Relaxed structures from a DFT study of randomly placed H atoms on N sites in W2N (I41/amd); 12.0 per 100 lattice sites, or 36% of the N sites

They can include metastable forms, forms that only their symmetry keeps from distorting, and reference structures, such as a clean host or a free molecule. Many lattices were held, and may come from another functional. Learned potentials proposed many of the starting structures, and made any amorphous part.

A periodic cell (23 H, 41 N and 128 W atoms), relaxed in PBEsol with the lattice free:
192
Lattice="-6.2625 -10.4519 -4.0063 10.445 -6.2744 -4.0102 2.0782 -6.2351 11.9349" pbc="T T T"
W 2.091 -14.659 -6.096
W 4.178 -16.72 -5.981
H 4.109 -14.641 -6.032
W 4.167 -12.545 -5.989
W 6.243 -12.535 -4.251
W 2.107 -12.605 -4.165
W 6.243 -8.351 -4.212
H 2.07 -14.669 -4.105
W -2.087 -12.59 -4.099
W 0.013 -14.665 -3.972
W 4.172 -14.637 -3.991
N 6.273 -14.607 -3.985
N -2.129 -10.493 -3.964
W -0.002 -10.465 -4.01
N 6.273 -10.454 -3.969
W 4.188 -10.446 -4.001
N 2.082 -10.497 -3.948
W -4.226 -10.442 -3.933
W 8.352 -10.441 -3.872
W 4.178 -16.714 -2.202
W 0.011 -12.63 -2.234
W -4.172 -12.522 -2.162
W 4.182 -8.367 -2.177
N 6.266 -12.519 -2.125
W -4.234 -8.37 -2.102
N -2.124 -8.355 -2.06
N 2.088 -8.324 -2.083
N 6.261 -8.312 -2.081
N 2.09 -16.732 -2.001
N 6.297 -16.683 -2.04
W 2.11 -14.613 -2.033
W 8.356 -12.552 -2.044
N -2.061 -12.55 -1.971
N 2.074 -12.508 -2.044
W 4.17 -12.548 -2.045
W 0.014 -8.345 -2.008
W 8.347 -8.332 -2.037
H 2.194 -4.188 -1.95
W 4.187 -4.235 -2.041
H 6.28 -4.158 -1.96
W -2.087 -6.26 -1.899
W 2.106 -6.22 -1.896
W 6.261 -6.196 -1.862
W 6.25 -14.6 -1.846
W -2.087 -10.441 -1.842
W 2.122 -10.44 -1.829
W 6.291 -10.434 -1.833
W 4.115 -18.86 -0.16
W -4.178 -10.44 -0.162
N 4.093 -16.731 -0.074
W 0.002 -14.681 -0.122
W 4.145 -14.615 -0.091
N 0.027 -12.562 -0.103
W 0.013 -10.459 -0.085
W 4.19 -10.48 -0.14
W 8.352 -10.428 -0.058
N 4.191 -8.363 -0.053
W -0.011 -6.302 -0.12
W 8.386 -6.265 -0.086
H 4.217 -4.22 -0.055
W 0.007 -2.035 -0.097
H 4.214 -12.555 0.006
N -4.213 -12.533 -0.024
W 6.262 -12.525 0.008
H 8.298 -12.489 0.045
H 0.013 -8.377 0
H 8.333 -8.379 0.004
W 2.067 -8.344 0.047
W 4.17 -6.277 -0.044
N 0.018 -4.168 0.042
W 2.006 -16.698 0.092
W 6.229 -16.669 0.084
W -2.088 -12.507 0.138
W 2.144 -12.529 0.065
W 10.385 -8.363 0.099
W -2.039 -8.339 0.054
W 6.302 -8.334 0.055
W 2.084 -4.173 0.051
W 6.25 -18.8 1.723
W -2.089 -14.649 1.814
N 4.177 -18.774 1.94
W 2.141 -14.608 1.861
H 4.197 -14.575 1.92
W 6.248 -14.603 1.859
H 8.314 -14.519 1.933
W 6.276 -10.451 1.888
W -2.041 -10.429 1.854
H 0.023 -10.399 1.922
W 2.064 -10.428 1.881
N 4.185 -10.407 1.943
W 10.421 -10.44 1.896
W 2.13 -6.266 1.901
W 6.291 -6.239 1.933
W 2.073 -18.818 1.963
W -0.015 -16.709 1.98
W 4.15 -16.662 2.037
N 0.036 -14.586 1.995
W 0.018 -12.488 2.019
W 4.172 -12.508 1.994
W 8.35 -12.501 2.029
H 8.331 -10.464 1.986
W 8.318 -8.359 2.012
W 0.008 -8.341 1.988
N 0.043 -6.275 1.988
H 4.216 -6.247 1.965
W 4.172 -4.169 2.032
N 0.012 -2.071 2.011
W -4.213 -12.516 2.121
W 4.206 -8.301 2.061
W -0.079 -4.174 2.142
N 6.214 -18.8 3.837
W -2.073 -12.526 3.81
W 2.088 -12.518 3.81
W 2.096 -8.345 3.798
W 2.096 -4.171 3.787
W 6.227 -20.88 3.868
W 2.072 -16.696 3.919
W 6.26 -16.679 3.897
N -2.13 -14.617 3.925
N 6.265 -14.578 3.931
W 6.282 -12.521 3.892
W 10.422 -12.531 3.899
H 6.334 -10.424 3.928
W -2.087 -8.332 3.934
W 6.297 -8.349 3.912
H 6.244 -6.281 3.943
W -4.24 -14.618 4.025
N 2.067 -14.628 3.958
W 4.177 -14.615 3.952
W 8.349 -14.597 3.964
H 10.353 -10.454 3.955
N -2.111 -10.406 3.956
W -0.002 -10.439 3.959
N 2.144 -10.432 3.999
W 4.25 -10.427 4.045
W 8.344 -10.411 4.011
N 2.048 -6.256 4.018
W 4.156 -6.248 4.011
H 2.101 -18.809 4.054
W 4.119 -18.792 4.06
W -0.01 -14.597 4.115
W -0.083 -6.235 4.088
W 8.306 -16.69 5.838
W 0.005 -12.515 5.801
W 4.252 -12.491 5.812
W -0.084 -8.35 5.842
W 4.171 -8.333 5.757
H 2.122 -16.773 5.924
N -2.078 -16.727 5.894
W 0.056 -16.704 5.861
W 4.156 -16.712 5.871
H 6.201 -16.714 5.904
N -2.098 -12.472 5.937
N 2.146 -12.537 5.943
H 6.328 -12.509 5.906
W 8.367 -12.474 5.87
H 10.419 -12.469 5.944
N 2.039 -8.342 5.942
N 2.056 -4.165 5.905
W 2.079 -18.802 6.032
W 2.097 -14.659 6.048
W 6.255 -14.612 5.999
W 10.445 -14.523 6.032
W 6.259 -10.441 5.993
W 10.431 -10.409 5.99
N 6.232 -8.375 6.004
W -2.101 -14.601 6.058
W -2.108 -10.359 6.057
W 2.077 -10.423 6.122
W 2.059 -6.256 6.14
W 4.219 -14.624 7.73
W -0.006 -14.605 7.751
W 0 -10.418 7.83
W 4.173 -6.257 7.797
N -0.025 -12.53 7.915
N 4.159 -12.545 7.93
H 12.482 -12.491 7.918
W 4.163 -10.422 7.936
W 8.351 -10.44 7.92
N 0.017 -8.316 7.939
N 4.246 -8.341 7.886
W 6.249 -12.504 7.956
N 8.373 -12.505 7.967
W 10.442 -12.504 7.976
W -2.121 -12.501 8.08
W 2.088 -12.469 8.078
W 6.352 -8.36 8.1
W 2.108 -8.339 8.077
W 2.119 -10.41 9.862
W 2.087 -6.238 9.889
N -0.005 -10.347 9.958
W 4.182 -8.371 10.017

A periodic cell (23 H, 41 N and 128 W atoms), relaxed in PBEsol with the lattice free:
192
Lattice="-8.3547 -4.1805 7.9772 -8.3385 4.1839 -7.9569 0.0114 -12.5366 -7.9614" pbc="T T T"
N -8.314 -8.325 -15.838
N -8.322 -6.259 -13.862
W -8.353 -8.353 -13.737
W -10.447 -8.355 -12.083
W -6.237 -8.341 -12.122
N -6.224 -10.441 -11.873
W -4.143 -10.436 -11.865
W -8.346 -10.474 -11.831
W -8.343 -6.253 -11.756
W -8.274 -2.076 -11.823
W -8.34 -8.351 -10.125
W -12.524 -8.373 -9.974
N -10.434 -8.401 -9.991
N -6.22 -8.379 -10.013
W -4.153 -8.365 -10.01
N -10.437 -4.133 -9.986
W -8.333 -4.145 -10.048
W -8.34 0.023 -10.02
W -10.441 -10.501 -9.873
N -6.203 -4.176 -9.881
W -6.234 -10.457 -9.759
W -10.472 -6.251 -9.823
W -6.237 -6.264 -9.826
W -8.36 -6.266 -8.162
W -4.136 -10.411 -8.06
W -4.143 -6.316 -8.098
W -8.349 -2.08 -8.133
W -8.383 2.099 -8.12
W -2.069 -12.523 -7.961
W -8.337 -10.456 -7.968
W -12.497 -10.403 -8.033
N -8.34 -8.358 -8.031
H -4.107 -8.36 -8.01
H -12.535 -8.326 -7.962
W -12.521 -6.246 -8.023
N -12.517 -12.499 -7.93
N -4.157 -12.511 -7.909
W -10.468 -8.361 -7.881
W -6.203 -8.367 -7.893
W -2.057 -8.37 -7.944
W -14.61 -8.327 -7.873
W -10.478 -4.15 -7.857
N -8.378 -4.175 -7.932
N -4.157 -4.205 -7.885
H -12.514 -4.132 -7.904
W -10.427 -0.024 -7.948
N -8.328 0.012 -7.88
W -6.257 -12.519 -7.799
W -6.25 -4.163 -7.767
W -14.588 -12.531 -7.727
W -6.239 0.017 -7.735
W -2.067 -6.343 -6.204
W -14.578 -10.394 -6.107
W -10.355 -10.449 -6.09
W -2.073 -10.378 -6.14
N -8.336 -6.305 -6.057
W -6.241 -2.083 -6.059
W -10.433 2.095 -6.145
N -4.169 -10.468 -5.95
W -6.242 -10.428 -6.018
W -4.171 -8.348 -5.952
W -14.589 -6.272 -5.963
N -12.504 -6.251 -5.955
W -10.435 -6.305 -5.989
W -6.238 -6.294 -6.002
N -4.132 -6.235 -5.992
W -10.452 -2.08 -6.009
N -8.382 -2.106 -6.009
N -4.147 -2.054 -6.028
N -8.326 2.072 -5.985
W -6.216 2.095 -6.028
W -8.353 -12.484 -5.858
N -12.454 -10.481 -5.914
H -8.32 -10.437 -5.934
W -12.5 -8.357 -5.946
W -8.34 -8.386 -5.904
W -12.492 -4.195 -5.896
H -12.512 -2.114 -5.866
W -12.455 -12.6 -5.837
W -4.21 -12.557 -5.796
W -8.366 -4.192 -5.797
W -4.151 -4.167 -5.768
W -8.355 -0.019 -5.757
W -6.267 -12.536 -4.056
W -2.086 -8.343 -4.14
N -2.082 -6.239 -4.073
W -6.26 -4.246 -4.095
W -6.226 -0.01 -4.1
W -10.418 -12.54 -3.985
N -14.591 -10.391 -3.972
N -10.408 -10.449 -3.996
H -6.287 -10.445 -4.007
N -2.141 -10.437 -4.007
W -10.427 -8.359 -4.015
W -6.25 -8.38 -4.032
W -14.591 -8.274 -4.033
H -6.295 -6.336 -3.989
W -10.443 -4.189 -4.027
W -2.06 -4.179 -4.012
W -14.561 -4.144 -3.991
H -14.564 -2.078 -3.954
W -10.46 -0.012 -4.018
N -10.499 2.06 -4.033
H -10.415 -14.637 -3.927
W -8.364 -14.637 -3.916
W -4.244 -14.649 -3.89
W -8.352 -10.431 -3.93
W -4.247 -10.427 -3.859
W -12.473 -6.302 -3.872
W -8.356 -6.287 -3.935
W -4.226 -6.294 -3.888
H -14.544 -6.211 -3.94
H -10.403 -6.243 -3.936
H -10.5 -2.155 -3.937
W -12.533 -2.078 -3.894
W -8.389 -2.102 -3.876
N -6.253 -2.134 -3.947
W -4.119 -2.074 -3.89
W -12.5 -10.425 -3.788
W -8.378 -8.347 -2.059
W -12.451 -4.168 -2.083
W -8.332 -4.197 -2.058
W -4.117 -4.18 -2.101
W -12.484 -0.015 -2.078
W -8.403 -0.012 -2.101
W -4.123 0.014 -2.074
H -2.072 0.059 -2.068
W -6.26 -14.621 -1.953
H -10.426 -12.595 -1.957
W -8.348 -12.554 -2.026
N -6.306 -12.54 -1.984
W -6.277 -10.448 -1.971
W -12.466 -8.358 -2.042
H -10.417 -8.31 -2.013
W -4.194 -8.346 -1.989
W -6.263 -6.263 -1.982
H -10.408 -4.193 -2.038
N -6.235 -4.167 -1.994
H -2.067 -4.108 -2.023
W -14.611 -2.076 -1.952
H -10.458 -0.104 -2.011
N -6.265 0.002 -1.96
W -10.434 -14.626 -1.92
W -10.408 -10.453 -1.9
N -6.317 -8.35 -1.938
W -14.596 -6.254 -1.939
W -10.395 -6.266 -1.937
W -2.111 -6.213 -1.93
N -14.579 -4.161 -1.874
W -10.449 -2.11 -1.934
W -2.094 -2.077 -1.938
N -14.594 0.004 -1.886
W -6.264 -2.089 -1.834
W -12.462 -6.273 -0.176
W -4.144 -2.09 -0.18
W -8.339 -14.588 -0.059
W -8.327 -10.469 -0.095
W -8.363 -6.214 -0.111
W -8.374 -2.165 -0.142
H -8.369 -12.526 -0.042
W -10.41 -8.34 0.02
W -4.194 -6.259 -0.019
N -12.498 -4.196 0.033
W -10.437 -4.186 0.044
H -8.381 -4.197 -0.037
N -4.235 -4.188 -0.006
W -12.502 -2.086 0.006
N -8.345 -0.066 0
W -10.433 0.003 0.004
N -8.292 -8.343 0.087
W -6.332 -4.201 0.114
W -6.184 -8.324 0.161
N -4.175 -2.152 1.942
W -8.351 -12.518 2.044
N -8.364 -10.409 2.015
W -10.42 -6.28 1.969
N -8.319 -6.269 1.994
W -6.261 -6.277 1.982
W -8.369 -4.176 2.025
W -10.438 -2.071 1.968
W -6.274 -2.111 1.966
N -8.38 -2.033 1.956
W -4.191 -4.249 2.111
W -12.481 -4.141 2.137
H -12.465 -2.091 2.056
W -8.297 -8.341 2.235
H -10.405 -6.189 4.049
W -10.419 -4.154 3.951
W -6.276 -4.19 3.951
H -6.342 -2.141 3.981
W -8.354 -6.221 4.087
W -8.371 -4.162 5.917

A periodic cell (23 H, 41 N and 128 W atoms), relaxed in PBEsol with the lattice free:
192
Lattice="-6.2711 -10.4435 -3.9987 12.5268 -4.167 -0.0032 -2.0903 -6.2495 11.9519" pbc="T T T"
W -0.009 -8.346 -2.222
W 4.16 -8.341 -2.186
N 6.266 -12.493 -2.052
N -2.084 -8.316 -2.069
W 6.259 -14.59 -2.019
N -2.14 -12.489 -2.012
W -0.028 -12.512 -1.997
N 2.071 -12.536 -2.036
W 4.172 -12.503 -2.012
W 2.087 -10.443 -1.979
W -4.18 -8.35 -2.025
N 2.077 -8.325 -1.936
W -2.097 -10.418 -1.822
W 6.272 -10.438 -1.806
W -2.143 -6.242 -1.792
W -0.026 -14.554 -0.116
W 4.184 -14.555 -0.131
N -4.162 -12.505 -0.099
W 4.173 -10.466 -0.082
W -4.218 -10.426 -0.058
W -0.003 -10.426 -0.067
N -0.021 -8.335 -0.083
W 8.346 -6.273 -0.069
W -0.014 -6.213 -0.101
W 4.171 -6.223 -0.07
W -0.022 -2.07 -0.05
W 4.18 -2.12 -0.124
W 6.255 -12.565 0.044
H -0.012 -12.496 0.034
H 4.176 -12.517 0.005
W 8.325 -10.427 -0.044
H -4.217 -8.379 0.04
N 4.176 -8.357 -0.037
H 8.369 -8.344 0
W -2.083 -4.151 0.038
W 2.062 -4.171 0.041
H 4.15 -4.161 -0.015
H -0.013 -4.119 -0.018
W 10.427 -4.128 0.034
W -2.058 -12.515 0.099
W 2.08 -12.513 0.052
W -2.134 -8.362 0.064
W 6.298 -8.333 0.078
W 6.199 -4.138 0.105
N 8.333 -4.128 0.07
W -6.246 -12.553 0.21
W 2.072 -8.332 0.171
W 2.085 -14.567 1.832
W 6.252 -10.45 1.829
W -2.092 -6.241 1.777
W 2.075 -6.223 1.778
W 10.442 -6.25 1.838
W 2.072 -2.078 1.753
W -2.117 -10.412 1.9
H -0.062 -10.436 1.934
W 2.012 -10.444 1.862
W 6.247 -6.241 1.85
W -2.115 -14.605 1.962
N -0.035 -14.587 1.982
N 4.19 -14.632 1.976
W 6.266 -14.598 1.959
W -4.167 -12.537 2.039
W -0.036 -12.521 2.03
W 4.175 -12.516 2.023
H -4.175 -10.47 1.977
N 4.13 -10.431 2.048
W -4.162 -8.373 2.042
W 8.339 -8.331 2.009
N -0.006 -6.297 2.026
W -0.007 -4.174 2.007
W 4.183 -4.148 2.009
W 4.212 -16.717 2.143
H -4.171 -14.6 2.08
N 8.346 -10.465 2.062
W -0.016 -8.394 2.05
W 4.186 -8.341 2.101
N 4.148 -6.239 2.06
N 8.346 -6.246 2.061
N 0.001 -2.078 2.078
W 8.338 -4.164 2.194
W 2.076 -12.539 3.801
W 6.267 -8.337 3.792
W 10.45 -8.334 3.776
W 2.08 -16.755 3.857
W 6.266 -12.573 3.889
W -6.234 -12.537 3.903
W -2.093 -12.521 3.936
W -2.089 -8.349 3.941
N -2.073 -6.249 3.909
N 2.091 -6.246 3.903
N 2.08 -14.659 3.967
H 6.289 -14.689 3.973
H -6.237 -14.615 3.989
H -2.166 -14.609 4.002
N -2.12 -10.471 3.963
N 2.101 -10.46 3.951
N 6.288 -10.454 3.977
W -4.169 -10.442 4.007
W 0 -10.429 3.975
W 2.094 -8.353 3.952
N 6.263 -6.234 4.001
N 10.473 -6.227 3.994
W 2.088 -4.158 3.989
W -4.197 -14.606 4.061
W -0.066 -14.603 4.088
W 4.225 -14.6 4.081
W 4.188 -10.425 4.158
W 8.366 -10.443 4.175
W 0.014 -6.286 4.174
W 4.163 -6.255 4.19
W 8.365 -6.269 4.187
W -4.223 -16.699 5.867
W -0.012 -16.725 5.91
W 4.219 -16.721 5.852
H -6.232 -12.575 5.87
W -4.186 -12.526 5.901
W -0.013 -12.508 5.904
N 2.059 -12.482 5.915
W 4.176 -12.524 5.863
W 8.407 -12.543 5.854
W 0.013 -8.365 5.903
N 10.489 -8.392 5.896
W 4.167 -8.344 5.925
N 6.257 -8.343 5.906
W 0.028 -4.208 5.942
W 2.087 -18.774 5.99
N -2.141 -16.662 5.998
N 2.114 -16.707 5.952
W -6.288 -14.617 5.995
W -2.084 -14.601 6.023
W 6.265 -14.625 6.001
N 6.304 -12.551 6.018
H -2.112 -12.522 5.959
W -2.08 -10.454 6.029
H -2.026 -8.404 5.964
W 8.375 -8.375 5.97
H 2.068 -8.296 6.01
W 2.095 -6.251 6.033
W 2.055 -14.607 6.106
W 2.079 -10.371 6.053
W 6.277 -10.433 6.112
W -2.074 -6.312 6.052
W 6.24 -6.255 6.142
W -4.229 -14.593 7.744
W -4.154 -10.451 7.743
W 4.176 -18.855 7.799
W -0.008 -18.684 7.826
W 4.176 -14.611 7.778
W -0.015 -10.493 7.831
H -0.014 -16.66 7.925
W 6.233 -16.679 7.943
W -0.012 -14.597 7.9
H -0.041 -12.516 7.91
W 4.172 -10.358 7.859
W 8.347 -10.449 7.936
H 4.166 -8.295 7.932
W 0.026 -6.285 7.925
W 4.16 -6.241 7.916
W -6.266 -16.665 7.993
N -4.172 -16.703 8.002
N 4.138 -16.732 7.992
N -4.182 -12.518 8.027
W -2.097 -12.515 7.997
W 2.034 -12.505 8.034
N 4.139 -12.484 7.994
N 8.336 -12.528 7.966
N 0.024 -8.378 7.994
W 2.102 -8.359 8.002
H 8.42 -8.378 7.987
W 10.469 -8.37 8.015
W -2.089 -8.328 7.972
W 6.285 -8.348 8.012
W -2.05 -16.704 8.083
W 2.033 -16.684 8.051
W 6.247 -12.472 8.134
N 4.15 -14.596 9.906
W 6.247 -14.575 9.949
W 0.002 -12.477 9.949
N -4.187 -10.39 9.878
W -2.093 -10.434 9.938
W 2.077 -10.414 9.946
W 6.297 -10.4 9.89
N -0.009 -10.334 9.912
W -2.093 -6.276 9.879
H -0.07 -6.192 9.942
N 4.209 -10.418 9.964
H 8.424 -10.393 9.977
W 4.163 -8.334 9.956
W 4.177 -12.496 10.119
W 8.358 -12.452 10.073
W -0.039 -8.253 10.096
H -2.105 -6.265 11.855
